Relaxed structures: Pt3Cu

One point defect at a time was put into Pt3Cu: Cu vacancy; Cu-on-Pt antisite (next to 2 Cu and 10 Pt); Pt vacancy (next to 4 Cu and 8 Pt). The perfect cell has 32 atoms. Its lattice was held, and the atoms relaxed.

Pt3Cu (Cmmm), relaxed in r2SCAN:
{"group": "Cmmm", "cell": {"a": 5.445, "b": 7.734, "c": 2.747}, "sites": [["Cu", "2b", 0, 0.5, 0], ["Pt", "2a", 0, 0, 0], ["Pt", "4f", 0.25, 0.25, 0.5]]}

Pt3Cu (Cmmm), relaxed in r2SCAN+D3(BJ)-ATM:
{"group": "Cmmm", "cell": {"a": 5.435, "b": 7.72, "c": 2.742}, "sites": [["Cu", "2b", 0, 0.5, 0], ["Pt", "2a", 0, 0, 0], ["Pt", "4f", 0.25, 0.25, 0.5]]}

A neutral Cu vacancy in Pt3Cu (Cmmm), 32-atom cell, relaxed in r2SCAN:
{"group": "Fmmm", "cell": {"a": 10.891, "b": 10.989, "c": 15.468}, "sites": [["Cu", "4a", 0, 0, 0], ["Cu", "8d", 0.25, 0, 0.25], ["Cu", "8f", 0.25, 0.25, 0.25], ["Cu", "8h", 0, 0.2485, 0.5], ["Pt", "8c", 0, 0.25, 0.25], ["Pt", "8e", 0.25, 0.25, 0], ["Pt", "8g", 0.2475, 0, 0.5], ["Pt", "8i", 0, 0, 0.2504], ["Pt", "32p", 0.1241, 0.124, 0.3759], ["Pt", "32p", 0.1252, 0.1251, 0.1247]]}

A neutral Cu vacancy in Pt3Cu (Cmmm), 32-atom cell, relaxed in PBEsol:
{"group": "Fmmm", "cell": {"a": 10.84, "b": 10.926, "c": 15.374}, "sites": [["Cu", "4a", 0, 0, 0], ["Cu", "8d", 0.25, 0, 0.25], ["Cu", "8f", 0.25, 0.25, 0.25], ["Cu", "8h", 0, 0.2488, 0.5], ["Pt", "8c", 0, 0.25, 0.25], ["Pt", "8e", 0.25, 0.25, 0], ["Pt", "8g", 0.2475, 0, 0.5], ["Pt", "8i", 0, 0, 0.2504], ["Pt", "32p", 0.124, 0.124, 0.3759], ["Pt", "32p", 0.1253, 0.1251, 0.1248]]}

A neutral Cu vacancy in Pt3Cu (Cmmm), 32-atom cell, relaxed in r2SCAN+D3(BJ)-ATM:
{"group": "Fmmm", "cell": {"a": 10.871, "b": 10.969, "c": 15.439}, "sites": [["Cu", "4a", 0, 0, 0], ["Cu", "8d", 0.25, 0, 0.25], ["Cu", "8f", 0.25, 0.25, 0.25], ["Cu", "8h", 0, 0.2485, 0.5], ["Pt", "8c", 0, 0.25, 0.25], ["Pt", "8e", 0.25, 0.25, 0], ["Pt", "8g", 0.2474, 0, 0.5], ["Pt", "8i", 0, 0, 0.2504], ["Pt", "32p", 0.124, 0.124, 0.3759], ["Pt", "32p", 0.1253, 0.1251, 0.1247]]}

A neutral Cu-on-Pt antisite (next to 2 Cu and 10 Pt) in Pt3Cu (Cmmm), 32-atom cell, relaxed in r2SCAN:
{"group": "Fmmm", "cell": {"a": 10.891, "b": 10.989, "c": 15.468}, "sites": [["Cu", "4a", 0, 0, 0], ["Cu", "8c", 0, 0.25, 0.25], ["Cu", "8e", 0.25, 0.25, 0], ["Cu", "8g", 0.2485, 0, 0], ["Cu", "8i", 0, 0, 0.2498], ["Pt", "4b", 0, 0, 0.5], ["Pt", "8d", 0.25, 0, 0.25], ["Pt", "8f", 0.25, 0.25, 0.25], ["Pt", "8h", 0, 0.2474, 0], ["Pt", "32p", 0.1241, 0.1231, 0.1235], ["Pt", "32p", 0.1253, 0.126, 0.3753]]}

A neutral Cu-on-Pt antisite (next to 2 Cu and 10 Pt) in Pt3Cu (Cmmm), 32-atom cell, relaxed in PBEsol:
{"group": "Fmmm", "cell": {"a": 10.84, "b": 10.926, "c": 15.374}, "sites": [["Cu", "4a", 0, 0, 0], ["Cu", "8c", 0, 0.25, 0.25], ["Cu", "8e", 0.25, 0.25, 0], ["Cu", "8g", 0.2485, 0, 0], ["Cu", "8i", 0, 0, 0.2498], ["Pt", "4b", 0, 0, 0.5], ["Pt", "8d", 0.25, 0, 0.25], ["Pt", "8f", 0.25, 0.25, 0.25], ["Pt", "8h", 0, 0.2478, 0], ["Pt", "32p", 0.1241, 0.1233, 0.1235], ["Pt", "32p", 0.1253, 0.1259, 0.3753]]}

A neutral Cu-on-Pt antisite (next to 2 Cu and 10 Pt) in Pt3Cu (Cmmm), 32-atom cell, relaxed in r2SCAN+D3(BJ)-ATM:
{"group": "Fmmm", "cell": {"a": 10.871, "b": 10.969, "c": 15.439}, "sites": [["Cu", "4a", 0, 0, 0], ["Cu", "8c", 0, 0.25, 0.25], ["Cu", "8e", 0.25, 0.25, 0], ["Cu", "8g", 0.2485, 0, 0], ["Cu", "8i", 0, 0, 0.2499], ["Pt", "4b", 0, 0, 0.5], ["Pt", "8d", 0.25, 0, 0.25], ["Pt", "8f", 0.25, 0.25, 0.25], ["Pt", "8h", 0, 0.2474, 0], ["Pt", "32p", 0.1241, 0.1231, 0.1234], ["Pt", "32p", 0.1253, 0.126, 0.3753]]}

A neutral Pt vacancy (next to 4 Cu and 8 Pt) in Pt3Cu (Cmmm), 32-atom cell, relaxed in r2SCAN:
{"group": "C2/m", "cell": {"a": 10.891, "b": 10.989, "c": 9.459, "beta": 125.15}, "sites": [["Cu", "8j", 0.2464, 0.3769, 0.7457], ["Cu", "8j", 0.2489, 0.3753, 0.2497], ["Pt", "2a", 0, 0, 0], ["Pt", "2b", 0, 0.5, 0], ["Pt", "2c", 0, 0, 0.5], ["Pt", "4e", 0.25, 0.25, 0], ["Pt", "4f", 0.25, 0.25, 0.5], ["Pt", "4g", 0, 0.2508, 0], ["Pt", "4h", 0, 0.2517, 0.5], ["Pt", "4i", 0.2478, 0.5, 0.5019], ["Pt", "4i", 0.2492, 0.5, 0.9972], ["Pt", "8j", 0.0002, 0.3784, 0.7428], ["Pt", "8j", 0.0004, 0.1266, 0.2499]]}

A neutral Pt vacancy (next to 4 Cu and 8 Pt) in Pt3Cu (Cmmm), 32-atom cell, relaxed in PBEsol:
{"group": "C2/m", "cell": {"a": 10.84, "b": 10.926, "c": 9.406, "beta": 125.19}, "sites": [["Cu", "8j", 0.2464, 0.3768, 0.746], ["Cu", "8j", 0.2491, 0.3752, 0.2499], ["Pt", "2a", 0, 0, 0], ["Pt", "2b", 0, 0.5, 0], ["Pt", "2c", 0, 0, 0.5], ["Pt", "4e", 0.25, 0.25, 0], ["Pt", "4f", 0.25, 0.25, 0.5], ["Pt", "4g", 0, 0.2509, 0], ["Pt", "4h", 0, 0.2519, 0.5], ["Pt", "4i", 0.2477, 0.5, 0.5017], ["Pt", "4i", 0.2493, 0.5, 0.9978], ["Pt", "8j", 0.0002, 0.3782, 0.7433], ["Pt", "8j", 0.0005, 0.1265, 0.2499]]}

A neutral Pt vacancy (next to 4 Cu and 8 Pt) in Pt3Cu (Cmmm), 32-atom cell, relaxed in r2SCAN+D3(BJ)-ATM:
{"group": "C2/m", "cell": {"a": 10.871, "b": 10.969, "c": 9.441, "beta": 125.15}, "sites": [["Cu", "8j", 0.2464, 0.3769, 0.7458], ["Cu", "8j", 0.249, 0.3754, 0.2499], ["Pt", "2a", 0, 0, 0], ["Pt", "2b", 0, 0.5, 0], ["Pt", "2c", 0, 0, 0.5], ["Pt", "4e", 0.25, 0.25, 0], ["Pt", "4f", 0.25, 0.25, 0.5], ["Pt", "4g", 0, 0.2508, 0], ["Pt", "4h", 0, 0.252, 0.5], ["Pt", "4i", 0.2476, 0.5, 0.5021], ["Pt", "4i", 0.2492, 0.5, 0.9974], ["Pt", "8j", 0.0003, 0.3784, 0.7428], ["Pt", "8j", 0.0004, 0.1266, 0.25]]}
